Relaxed structures from a DFT study of a regular O atom near the interface of amorphous HfO2 on amorphous In3GaZn2O8

They can include metastable forms and reference structures, such as a clean host or a free molecule. Learned potentials proposed many of the starting structures, and made any amorphous part.

A reaction's end (Ga10HHf40In30O160Zn20, charge +1), relaxed in r2SCAN:
261
Lattice="11 0 0 0 11 0 0 0 26.6804" pbc="T T T"
O 4.351 5.735 0.335
In 1.73 9.25 0.262
O 5.073 0.009 0.514
Ga 0.845 4.083 0.743
O 3.475 8.254 0.733
In 9.632 1.835 0.94
O 10.522 5.399 0.922
Zn 5.065 1.877 1.066
O 0.404 7.793 1.137
O 7.002 5.297 1.427
Zn 6.909 7.383 1.415
O 7.425 9.647 1.476
O 8.856 7.337 1.585
In 9.618 9.386 1.791
O 0.58 2.614 1.909
O 0.706 10.219 1.905
In 1.886 0.96 1.976
O 1.942 5.043 1.999
In 4.876 9.5 1.951
In 3.658 6.502 2.113
Zn 7.223 0.423 2.237
In 8.882 5.269 2.334
O 3.57 2.17 2.399
Zn 5.911 4.116 2.443
Ga 0.731 6.452 2.406
O 9.239 0.408 2.468
O 6.411 2.27 2.507
O 9.138 3.203 2.755
O 5.393 7.604 2.762
O 3.145 10.417 2.922
Zn 3.021 3.792 3.301
O 2.115 7.325 3.309
O 4.594 5.014 3.475
O 5.807 10.705 3.532
O 10.514 5.91 3.679
In 1.555 9.249 3.681
Zn 4.276 0.871 3.788
Zn 7.746 2.428 3.942
O 10.273 9.09 3.892
In 10.98 3.406 3.96
O 0.708 1.303 4.239
O 7.894 5.634 4.23
In 9.975 0.14 4.487
In 5.782 6.577 4.646
In 9.256 7.381 4.685
O 1.846 3.905 4.815
O 8.031 0.69 4.929
O 7.295 8.085 4.916
In 6.664 9.948 5.309
O 3.537 1.403 5.44
O 9.789 3.658 5.64
O 7.062 3.098 5.655
O 3.851 6.914 5.675
O 1.879 9.31 5.733
Ga 8.086 4.663 5.838
In 1.573 1.297 6.19
In 2.591 5.288 6.178
O 6.309 5.495 6.347
O 4.761 9.738 6.318
O 10.7 0.109 6.496
Ga 3.38 8.487 6.492
O 9.914 7.994 6.569
Ga 4.282 0.456 6.841
Zn 5.492 3.583 6.824
In 7.66 1.436 6.916
Zn 0.347 9.234 6.921
O 7.497 10.364 7.202
O 5.603 1.577 7.407
O 3.787 4.195 7.432
O 8.846 5.384 7.405
O 1.009 5.564 7.476
In 10.548 4.026 7.647
O 2.773 0.4 7.868
O 0.851 2.328 7.924
Ga 9.131 7.119 7.942
O 9.07 2.36 8.092
Zn 6.343 6.059 8.144
O 2.883 8.125 8.243
In 10.365 0.642 8.521
O 6.311 4.064 8.758
O 7.507 7.546 8.751
O 0.629 9.858 8.794
Zn 1.547 6.76 8.92
In 7.07 9.688 9.094
Zn 2.15 1.948 9.345
O 10.429 7.165 9.3
Zn 5.434 1.307 9.401
In 4.25 4.457 9.463
In 2.797 9.862 9.459
O 5.017 10.379 9.593
O 7.311 1.124 9.735
In 7.958 3.261 9.747
O 9.127 9.97 9.712
O 9.864 4.346 9.845
O 5.188 6.432 9.77
O 4.011 2.443 9.896
Ga 10.708 8.926 10.13
O 2.61 5.603 10.22
O 10.452 1.202 10.491
O 2.327 0.449 10.722
Ga 10.03 5.977 10.732
O 1.379 7.981 10.705
In 6.879 7.007 10.962
In 3.68 7.176 11.118
O 1.645 2.948 11.163
O 6.718 9.091 11.181
In 8.596 0.496 11.274
H 6.357 4.526 11.322
O 7.253 4.893 11.286
O 8.882 7.188 11.472
O 3.587 9.16 11.539
In 10.611 3.015 11.619
Ga 5.202 10.109 11.59
Zn 0.787 0.353 11.834
O 8.527 2.636 11.776
In 3.579 1.893 11.936
O 10.741 9.606 11.97
O 4.096 4.057 12.11
In 2.069 4.733 12.138
O 5.461 0.889 12.243
O 10.928 5.212 12.152
O 5.335 6.763 12.552
In 1.308 8.318 12.792
Zn 8 3.997 13.03
In 9.044 8.675 12.99
O 10.804 1.431 13.125
O 8.138 10.659 13.082
O 2.568 6.567 13.167
Ga 4.948 5.114 13.332
O 2.582 0.963 13.544
O 5.195 9.843 13.661
O 10.663 7.464 13.809
O 1.183 3.871 13.947
O 6.33 4.062 13.881
Zn 5.833 8.035 14.008
O 7.681 7.748 14.16
Hf 6.335 0.418 14.256
Zn 3.362 10.348 14.329
O 9.2 4.542 14.397
Hf 10.962 5.562 14.372
Zn 9.735 0.62 14.635
O 2.216 8.753 14.642
Hf 1.137 1.967 14.709
O 4.267 5.296 15.045
O 5.176 1.909 15.139
O 8.036 0.491 15.413
Hf 3.109 7.003 15.371
O 0.448 10.896 15.362
O 10.385 2.375 15.644
Zn 8.269 6.715 15.604
O 4.868 7.974 15.693
Hf 5.771 3.895 15.85
O 1.457 5.902 15.809
O 2.421 2.322 16.229
O 9.98 5.933 16.23
O 5.816 10.724 16.172
O 3.08 10.68 16.278
O 7.45 2.831 16.428
Hf 9.255 3.838 16.441
O 6.899 5.47 16.403
Hf 1.325 9.72 16.695
Hf 4.3 1.152 16.869
O 7.633 7.935 17.086
Hf 5.808 8.923 17.219
Hf 7.784 0.937 17.347
O 2.457 7.823 17.263
O 4.54 3.417 17.376
O 10.773 8.274 17.384
O 0.149 4.104 17.572
Hf 0.631 6.4 17.652
O 9.474 10.694 17.671
Hf 2.052 3.312 17.907
O 9.244 2.101 18.241
O 8.64 4.671 18.209
O 5.926 1.279 18.31
Hf 7.08 6.022 18.369
O 5.292 7.389 18.45
Hf 9.031 8.817 18.36
O 4.481 9.917 18.523
O 7.217 10.041 18.532
O 1.274 10.67 18.478
O 3.345 1.839 18.682
O 2.176 5.192 18.711
O 0.896 2.151 19.129
Hf 10.483 0.578 19.237
O 5.975 4.791 19.327
Hf 10.065 3.693 19.434
Hf 3.608 8.162 19.402
Hf 5.217 2.987 19.456
O 10.683 5.877 19.502
O 8.344 7.197 19.514
O 1.497 7.733 19.754
O 10.007 9.496 20.013
Hf 5.897 10.711 20.048
Hf 2.489 0.675 20.117
O 6.82 2.42 20.501
Hf 1.532 5.787 20.642
O 4.511 1.046 20.739
O 9.816 1.957 20.704
O 8.71 4.507 20.725
O 3.629 6.577 20.663
O 2.712 9.718 20.755
O 5.072 9.041 20.91
O 0.623 0.193 21.016
O 0.482 4.003 21.047
O 4.275 3.692 21.141
Hf 9.299 6.348 21.153
Hf 0.698 9.077 21.206
O 7.322 10.657 21.402
O 2.291 1.932 21.733
O 0.106 6.985 21.885
Hf 7.495 3.47 21.983
Hf 0.304 2.152 22.09
O 8.033 7.614 22.104
Hf 4.402 5.495 22.224
O 6.417 5.194 22.381
O 2.262 5.636 22.54
Hf 3.903 9.134 22.607
Hf 4.148 2.153 22.66
Hf 8.207 9.527 22.677
O 1.963 8.564 22.836
O 10.223 9.399 22.808
O 4.192 0.033 23.121
O 8.866 5.369 23.086
O 6.193 2.358 23.253
O 8.906 2.608 23.273
O 4.805 7.367 23.279
O 4.039 4.054 23.628
O 0.604 0.675 23.73
O 0.444 3.256 23.819
Hf 7.266 6.582 23.805
Hf 1.356 6.861 23.831
O 7.274 8.644 24.275
O 8.618 10.919 24.265
Hf 9.732 4.205 24.542
O 3.22 1.84 24.567
Hf 7.525 1.705 24.68
Hf 10.513 10.249 24.698
O 6.137 0.186 24.922
O 10.936 5.906 24.912
O 3.747 9.196 24.866
O 5.761 5.789 25.001
O 2.808 6.298 25.059
O 0.587 8.499 25.248
Hf 4.13 0.119 25.264
Hf 1.18 1.896 25.27
O 8.057 3.504 25.496
O 8.409 6.264 25.5
Hf 3.87 4.309 25.599
Hf 4.49 7.375 25.595
Hf 7.285 9.889 26.077
O 10.848 0.571 26.207
O 10.609 3.131 26.199
O 9.294 9.149 26.222
O 5.312 3.142 26.34
O 2.181 3.506 26.29
Zn 6.773 4.684 26.301
Hf 10.037 7.113 26.355
O 2.388 0.308 26.509
O 6.038 8.293 26.568
O 7.924 0.962 26.652

A reaction's end (Ga10HHf40In30O160Zn20, charge +1), relaxed in HSE06:
261
Lattice="11 0 0 0 11 0 0 0 26.6804" pbc="T T T"
O 4.333 5.775 0.333
In 1.713 9.243 0.266
O 5.038 0.029 0.538
O 3.465 8.281 0.73
Ga 0.829 4.073 0.751
In 9.64 1.824 0.947
O 10.51 5.395 0.927
Zn 5.032 1.891 1.08
O 0.4 7.786 1.132
O 7.008 5.316 1.424
Zn 6.9 7.409 1.425
O 7.436 9.647 1.461
O 8.856 7.346 1.6
In 9.605 9.396 1.792
In 1.878 0.948 1.933
O 0.573 2.597 1.911
O 0.687 10.215 1.905
O 1.928 5.046 1.994
In 4.835 9.511 1.953
In 3.647 6.519 2.108
Zn 7.198 0.431 2.192
In 8.872 5.263 2.332
O 3.53 2.168 2.398
Zn 5.899 4.129 2.403
Ga 0.717 6.447 2.4
O 9.218 0.414 2.477
O 6.395 2.281 2.517
O 9.134 3.209 2.775
O 5.366 7.621 2.768
O 3.102 10.416 2.93
Zn 2.999 3.806 3.292
O 2.102 7.341 3.278
O 4.585 5.024 3.449
O 5.78 10.709 3.511
O 10.491 5.918 3.665
In 1.524 9.242 3.68
Zn 4.242 0.875 3.774
O 10.248 9.102 3.897
Zn 7.722 2.409 3.957
In 10.957 3.413 3.979
O 7.881 5.619 4.237
O 0.629 1.331 4.276
In 9.931 0.143 4.497
In 5.767 6.55 4.643
In 9.219 7.376 4.645
O 1.833 3.911 4.816
O 7.261 8.075 4.887
O 7.994 0.666 4.954
In 6.629 9.93 5.275
O 3.474 1.421 5.412
O 7.031 3.068 5.686
O 9.758 3.651 5.651
O 3.836 6.864 5.688
O 1.833 9.217 5.738
Ga 8.055 4.635 5.839
In 1.505 1.325 6.184
In 2.613 5.218 6.228
O 4.703 9.751 6.239
O 6.289 5.476 6.349
Ga 3.376 8.46 6.438
O 10.659 0.087 6.506
O 9.869 7.918 6.534
Ga 4.233 0.463 6.776
In 7.588 1.402 6.943
Zn 5.479 3.572 6.879
Zn 0.255 9.206 6.878
O 7.382 10.338 7.198
O 5.537 1.541 7.435
O 8.763 5.321 7.447
O 0.95 5.486 7.388
O 3.819 4.231 7.545
In 10.491 3.958 7.658
O 2.705 0.421 7.777
O 0.811 2.293 7.935
Ga 9.12 7.058 7.925
O 9.01 2.278 8.111
Zn 6.447 5.99 8.166
O 2.96 8.153 8.248
In 10.3 0.582 8.554
O 6.349 4.026 8.831
O 7.532 7.561 8.752
O 0.48 9.749 8.787
Zn 1.262 6.505 8.967
In 7.065 9.707 9.107
O 10.376 7.013 9.293
In 2.541 10 9.29
Zn 5.352 1.17 9.431
Zn 2.083 2.048 9.398
In 4.363 4.391 9.607
O 7.228 1.032 9.738
O 9.098 10.015 9.72
O 4.786 10.24 9.666
In 8.009 3.304 9.781
O 10.002 4.229 9.791
O 5.324 6.371 9.812
O 3.985 2.385 9.905
O 2.638 5.59 10.106
In 3.612 7.456 10.152
Ga 10.535 8.793 10.233
O 10.437 1.197 10.514
O 1.461 8.015 10.581
O 2.322 0.396 10.762
Ga 9.759 5.881 10.808
In 7.029 7.093 10.989
O 6.657 9.099 11.114
O 1.665 2.957 11.174
O 7.971 5.274 11.195
In 8.55 0.531 11.268
O 9.179 7.653 11.331
In 10.621 3.019 11.63
Ga 5.107 10.008 11.622
O 8.492 2.674 11.755
O 3.795 8.642 11.83
Zn 0.76 0.35 11.866
In 3.573 1.884 11.942
O 4.089 4.096 12.025
In 2.073 4.814 12.037
O 10.93 9.594 12.009
O 10.907 5.21 12.123
O 5.393 0.798 12.218
H 4.679 7.467 12.399
O 5.424 6.832 12.671
In 1.52 8.252 12.71
Zn 8.091 4.217 12.937
O 8.152 10.646 13.05
In 9.26 8.764 13.112
O 10.83 1.481 13.153
Ga 4.948 5.098 13.268
O 2.342 6.409 13.398
O 2.642 0.959 13.562
O 5.269 9.825 13.717
O 6.403 4.144 13.768
O 10.812 7.501 13.833
O 1.261 3.858 13.89
O 7.839 7.702 14.093
Hf 6.397 0.412 14.235
Zn 6.025 8.086 14.197
O 9.318 4.583 14.381
Hf 0.131 5.596 14.359
Zn 3.425 10.345 14.392
O 2.312 8.74 14.641
Zn 9.816 0.702 14.727
Hf 1.222 2.006 14.689
O 4.347 5.299 15.002
O 5.255 1.932 15.074
O 8.093 0.457 15.402
Hf 3.131 6.967 15.393
O 0.515 10.914 15.377
Zn 8.384 6.73 15.608
O 10.489 2.409 15.682
O 4.902 7.964 15.743
Hf 5.876 3.914 15.764
O 1.557 5.806 15.927
O 2.494 2.392 16.222
O 10.089 5.961 16.223
O 5.875 10.772 16.188
O 3.134 10.736 16.316
O 7.54 2.828 16.357
Hf 9.323 3.88 16.407
O 6.985 5.479 16.366
Hf 1.391 9.733 16.697
Hf 4.366 1.243 16.843
O 7.656 7.958 17.068
Hf 7.806 0.945 17.33
O 4.72 3.397 17.32
O 2.469 7.835 17.271
Hf 5.822 8.955 17.255
O 10.801 8.299 17.394
O 0.14 4.111 17.616
Hf 0.663 6.431 17.679
O 9.481 10.704 17.675
Hf 2.015 3.331 17.906
O 8.664 4.68 18.185
O 5.961 1.289 18.322
O 9.251 2.092 18.265
Hf 7.109 6.03 18.345
Hf 9.053 8.829 18.356
O 5.329 7.409 18.471
O 7.234 10.045 18.546
O 1.299 10.681 18.48
O 4.505 9.915 18.559
O 3.381 1.919 18.675
O 2.196 5.173 18.745
O 0.914 2.142 19.13
Hf 10.496 0.581 19.241
O 6.004 4.816 19.318
Hf 5.253 3.013 19.447
Hf 10.052 3.693 19.44
Hf 3.645 8.164 19.439
O 10.7 5.889 19.518
O 8.366 7.202 19.501
O 1.525 7.731 19.766
O 10.03 9.509 20.009
Hf 2.51 0.696 20.085
Hf 5.91 10.725 20.056
O 6.827 2.437 20.521
O 4.518 1.051 20.731
O 9.84 1.956 20.712
O 8.703 4.518 20.72
Hf 1.541 5.787 20.654
O 3.641 6.574 20.684
O 2.726 9.732 20.76
O 5.082 9.049 20.931
O 0.653 0.203 21.006
O 0.482 4.006 21.046
Hf 9.31 6.352 21.147
O 4.32 3.703 21.159
Hf 0.719 9.09 21.201
O 7.33 10.656 21.41
O 2.312 1.942 21.716
O 0.115 6.991 21.893
Hf 7.492 3.492 22.001
Hf 0.331 2.158 22.079
O 8.052 7.615 22.107
Hf 4.402 5.497 22.248
O 6.418 5.214 22.399
O 2.264 5.638 22.55
Hf 3.906 9.152 22.616
Hf 4.158 2.158 22.658
Hf 8.22 9.527 22.674
O 1.968 8.57 22.834
O 10.233 9.413 22.805
O 4.211 0.048 23.132
O 8.863 5.362 23.081
O 6.199 2.366 23.269
O 8.891 2.62 23.287
O 4.802 7.383 23.289
O 4.039 4.051 23.644
O 0.605 0.682 23.727
O 0.428 3.253 23.821
Hf 7.272 6.587 23.804
Hf 1.351 6.872 23.826
O 7.292 8.644 24.273
O 8.62 10.912 24.271
O 3.212 1.835 24.572
Hf 9.722 4.213 24.551
Hf 7.534 1.706 24.681
Hf 10.522 10.255 24.693
O 10.936 5.916 24.915
O 3.747 9.211 24.859
O 6.14 0.195 24.952
O 5.759 5.811 25.005
O 2.811 6.31 25.052
O 0.593 8.509 25.25
Hf 4.129 0.126 25.27
Hf 1.173 1.909 25.26
O 8.047 3.503 25.499
O 8.419 6.249 25.493
Hf 3.846 4.344 25.607
Hf 4.49 7.396 25.59
Hf 7.304 9.883 26.066
O 10.847 0.581 26.199
O 10.597 3.131 26.207
O 9.308 9.146 26.223
O 2.164 3.517 26.287
Zn 6.768 4.697 26.296
O 5.274 3.202 26.402
Hf 10.034 7.112 26.363
O 2.374 0.294 26.511
O 6.037 8.311 26.559
O 7.937 0.964 26.658

A reaction's end (Ga10HHf40In30O160Zn20, charge +1), relaxed in HSE06:
261
Lattice="11 0 0 0 11 0 0 0 26.6804" pbc="T T T"
O 4.348 5.778 0.325
In 1.724 9.238 0.264
O 5.058 0.019 0.53
O 3.481 8.281 0.721
Ga 0.832 4.069 0.75
O 10.511 5.388 0.912
In 9.645 1.814 0.95
Zn 5.065 1.879 1.101
O 0.415 7.778 1.117
O 7.032 5.303 1.424
Zn 6.907 7.391 1.42
O 7.436 9.66 1.468
O 8.862 7.35 1.569
In 9.615 9.396 1.786
In 1.906 0.936 1.921
O 0.602 2.582 1.909
O 0.701 10.21 1.897
O 1.946 5.06 1.958
In 4.855 9.511 1.958
In 3.664 6.522 2.105
Zn 7.21 0.403 2.283
In 8.898 5.263 2.338
O 3.561 2.145 2.429
Zn 5.937 4.125 2.433
Ga 0.737 6.45 2.395
O 9.233 0.409 2.481
O 6.442 2.275 2.506
O 9.172 3.204 2.773
O 5.385 7.62 2.763
O 3.113 10.402 2.917
Zn 3.02 3.812 3.257
O 2.118 7.346 3.273
O 4.605 5.027 3.441
O 10.497 5.957 3.648
O 5.77 10.695 3.551
In 1.532 9.243 3.687
Zn 4.21 0.836 3.837
Zn 7.769 2.404 3.948
O 10.255 9.094 3.877
In 10.992 3.351 3.99
O 7.899 5.622 4.23
O 0.641 1.289 4.319
In 9.938 0.107 4.516
In 9.234 7.381 4.649
O 1.833 3.99 4.738
In 5.763 6.564 4.658
O 8.003 0.648 4.944
O 7.275 8.074 4.897
In 6.624 9.918 5.323
O 3.45 1.317 5.493
O 7.086 3.064 5.662
O 9.817 3.69 5.653
O 3.817 6.896 5.672
O 1.847 9.292 5.739
Ga 8.103 4.632 5.821
In 2.548 5.283 6.173
In 1.509 1.129 6.251
O 6.294 5.449 6.325
O 4.728 9.707 6.318
O 10.635 0.013 6.535
O 9.962 7.873 6.518
Ga 3.349 8.462 6.506
Zn 5.487 3.574 6.772
Ga 4.238 0.403 6.889
In 7.61 1.396 6.938
Zn 0.32 9.166 6.965
O 7.408 10.348 7.222
O 5.549 1.573 7.39
O 3.784 4.182 7.378
O 8.774 5.305 7.45
O 1.022 5.484 7.523
In 10.552 3.956 7.673
O 2.726 0.28 7.909
O 0.823 2.231 7.931
Ga 9.166 7.053 7.909
O 9.056 2.282 8.068
Zn 6.59 5.953 8.143
O 2.856 8.082 8.251
In 10.288 0.549 8.57
O 7.542 7.552 8.624
O 6.307 4.069 8.825
O 0.486 9.749 8.865
Zn 1.472 6.732 8.983
In 7.022 9.549 9.079
O 10.371 7.014 9.307
Zn 5.406 1.266 9.388
Zn 2.114 1.866 9.351
In 4.19 4.385 9.38
In 2.636 9.76 9.517
O 4.997 10.346 9.59
O 7.268 1.22 9.742
In 7.986 3.277 9.725
O 9.946 4.231 9.798
O 9.032 9.997 9.758
O 3.976 2.419 9.88
O 5.334 6.246 9.922
O 2.706 5.646 10.222
Ga 10.53 8.799 10.274
H 5.994 5.711 10.392
O 10.401 1.179 10.525
O 2.346 0.417 10.747
O 1.331 7.999 10.688
Ga 9.766 5.903 10.767
O 1.616 2.946 11.15
In 8.506 0.536 11.248
O 7.944 5.37 11.236
In 3.801 7.12 11.211
O 6.608 9.056 11.151
O 9.315 7.708 11.462
Ga 5.139 10.121 11.548
In 10.573 3.021 11.568
O 3.571 9.091 11.559
In 7.266 7.239 11.716
O 8.471 2.699 11.754
Zn 0.793 0.43 11.866
In 3.571 1.915 11.921
In 2.002 4.757 12.073
O 10.913 9.716 12.107
O 5.424 0.867 12.237
O 4.002 4.037 12.155
O 10.854 5.228 12.155
O 5.376 6.733 12.654
In 1.399 8.322 12.759
Zn 8.017 4.168 12.918
O 2.61 6.557 13.131
O 8.105 10.665 13.053
O 10.814 1.547 13.16
In 9.32 8.913 13.242
Ga 4.904 5.054 13.34
O 2.605 1.01 13.551
O 5.21 9.856 13.687
O 6.366 4.097 13.825
O 1.231 3.942 13.944
O 10.77 7.529 13.923
O 7.732 7.681 13.897
Zn 5.837 8.079 14.106
Hf 6.355 0.433 14.235
Zn 3.371 10.389 14.346
O 9.177 4.621 14.407
Hf 10.974 5.58 14.367
O 2.284 8.757 14.633
Zn 9.789 0.786 14.724
Hf 1.197 2.052 14.683
O 5.207 1.929 15.112
O 4.295 5.298 15.07
O 8.07 0.485 15.394
Hf 3.119 7.006 15.393
O 0.477 10.938 15.376
Zn 8.259 6.71 15.524
O 10.455 2.467 15.665
O 4.891 7.97 15.743
Hf 5.821 3.9 15.809
O 1.475 5.906 15.816
O 2.461 2.381 16.233
O 9.997 5.968 16.231
O 5.861 10.767 16.184
O 3.112 10.725 16.292
O 7.487 2.829 16.399
Hf 9.26 3.89 16.444
O 6.946 5.479 16.378
Hf 1.362 9.75 16.691
Hf 4.335 1.212 16.869
O 7.665 7.987 16.988
Hf 5.825 8.966 17.246
Hf 7.79 0.944 17.335
O 2.467 7.832 17.253
O 4.652 3.392 17.357
O 10.8 8.304 17.376
O 0.14 4.137 17.594
Hf 0.641 6.422 17.646
O 9.468 10.71 17.669
Hf 2.021 3.329 17.915
O 9.248 2.105 18.243
O 8.642 4.684 18.21
O 5.948 1.28 18.33
Hf 9.05 8.826 18.336
Hf 7.082 6.037 18.353
O 5.34 7.419 18.464
O 4.496 9.924 18.541
O 7.226 10.034 18.538
O 1.286 10.694 18.471
O 3.36 1.893 18.685
O 2.183 5.199 18.706
O 0.896 2.157 19.124
Hf 10.487 0.587 19.236
O 5.99 4.811 19.312
Hf 10.059 3.701 19.44
Hf 3.643 8.172 19.441
Hf 5.242 3.004 19.463
O 10.693 5.905 19.502
O 8.35 7.214 19.48
O 1.53 7.746 19.762
O 10.029 9.506 19.988
Hf 2.499 0.696 20.106
Hf 5.902 10.722 20.056
O 6.83 2.447 20.516
Hf 1.539 5.802 20.639
O 4.517 1.055 20.736
O 9.834 1.967 20.702
O 8.71 4.523 20.72
O 3.643 6.567 20.663
O 2.721 9.738 20.758
O 5.069 9.047 20.919
O 0.637 0.207 21.003
O 0.487 4.016 21.031
Hf 9.307 6.361 21.138
O 4.305 3.704 21.157
Hf 0.711 9.092 21.199
O 7.327 10.653 21.399
O 2.302 1.945 21.724
O 0.114 6.996 21.877
Hf 7.498 3.498 22.002
Hf 0.318 2.166 22.086
O 8.047 7.617 22.095
Hf 4.4 5.503 22.248
O 6.418 5.216 22.392
O 2.263 5.648 22.535
Hf 3.903 9.154 22.622
Hf 4.159 2.163 22.666
Hf 8.218 9.528 22.672
O 1.967 8.574 22.829
O 10.232 9.408 22.796
O 4.211 0.051 23.128
O 8.869 5.366 23.069
O 6.202 2.369 23.259
O 8.906 2.623 23.276
O 4.8 7.384 23.277
O 4.041 4.056 23.644
O 0.6 0.689 23.718
O 0.433 3.263 23.819
Hf 7.279 6.587 23.803
Hf 1.357 6.874 23.828
O 7.296 8.644 24.269
O 8.628 10.914 24.251
O 3.217 1.835 24.569
Hf 9.721 4.224 24.555
Hf 7.546 1.703 24.672
Hf 10.524 10.255 24.69
O 6.147 0.197 24.939
O 10.945 5.917 24.909
O 3.758 9.213 24.853
O 5.769 5.813 24.999
O 2.819 6.314 25.046
O 0.599 8.512 25.241
Hf 4.139 0.129 25.272
Hf 1.175 1.909 25.257
O 8.039 3.509 25.478
O 8.433 6.238 25.478
Hf 3.85 4.342 25.611
Hf 4.502 7.397 25.593
Hf 7.306 9.896 26.076
O 10.861 0.574 26.193
O 10.595 3.122 26.205
O 9.31 9.153 26.216
O 2.164 3.514 26.28
Zn 6.761 4.686 26.301
O 5.268 3.193 26.407
Hf 10.037 7.114 26.363
O 2.388 0.293 26.507
O 7.961 0.963 26.628
O 6.053 8.307 26.557
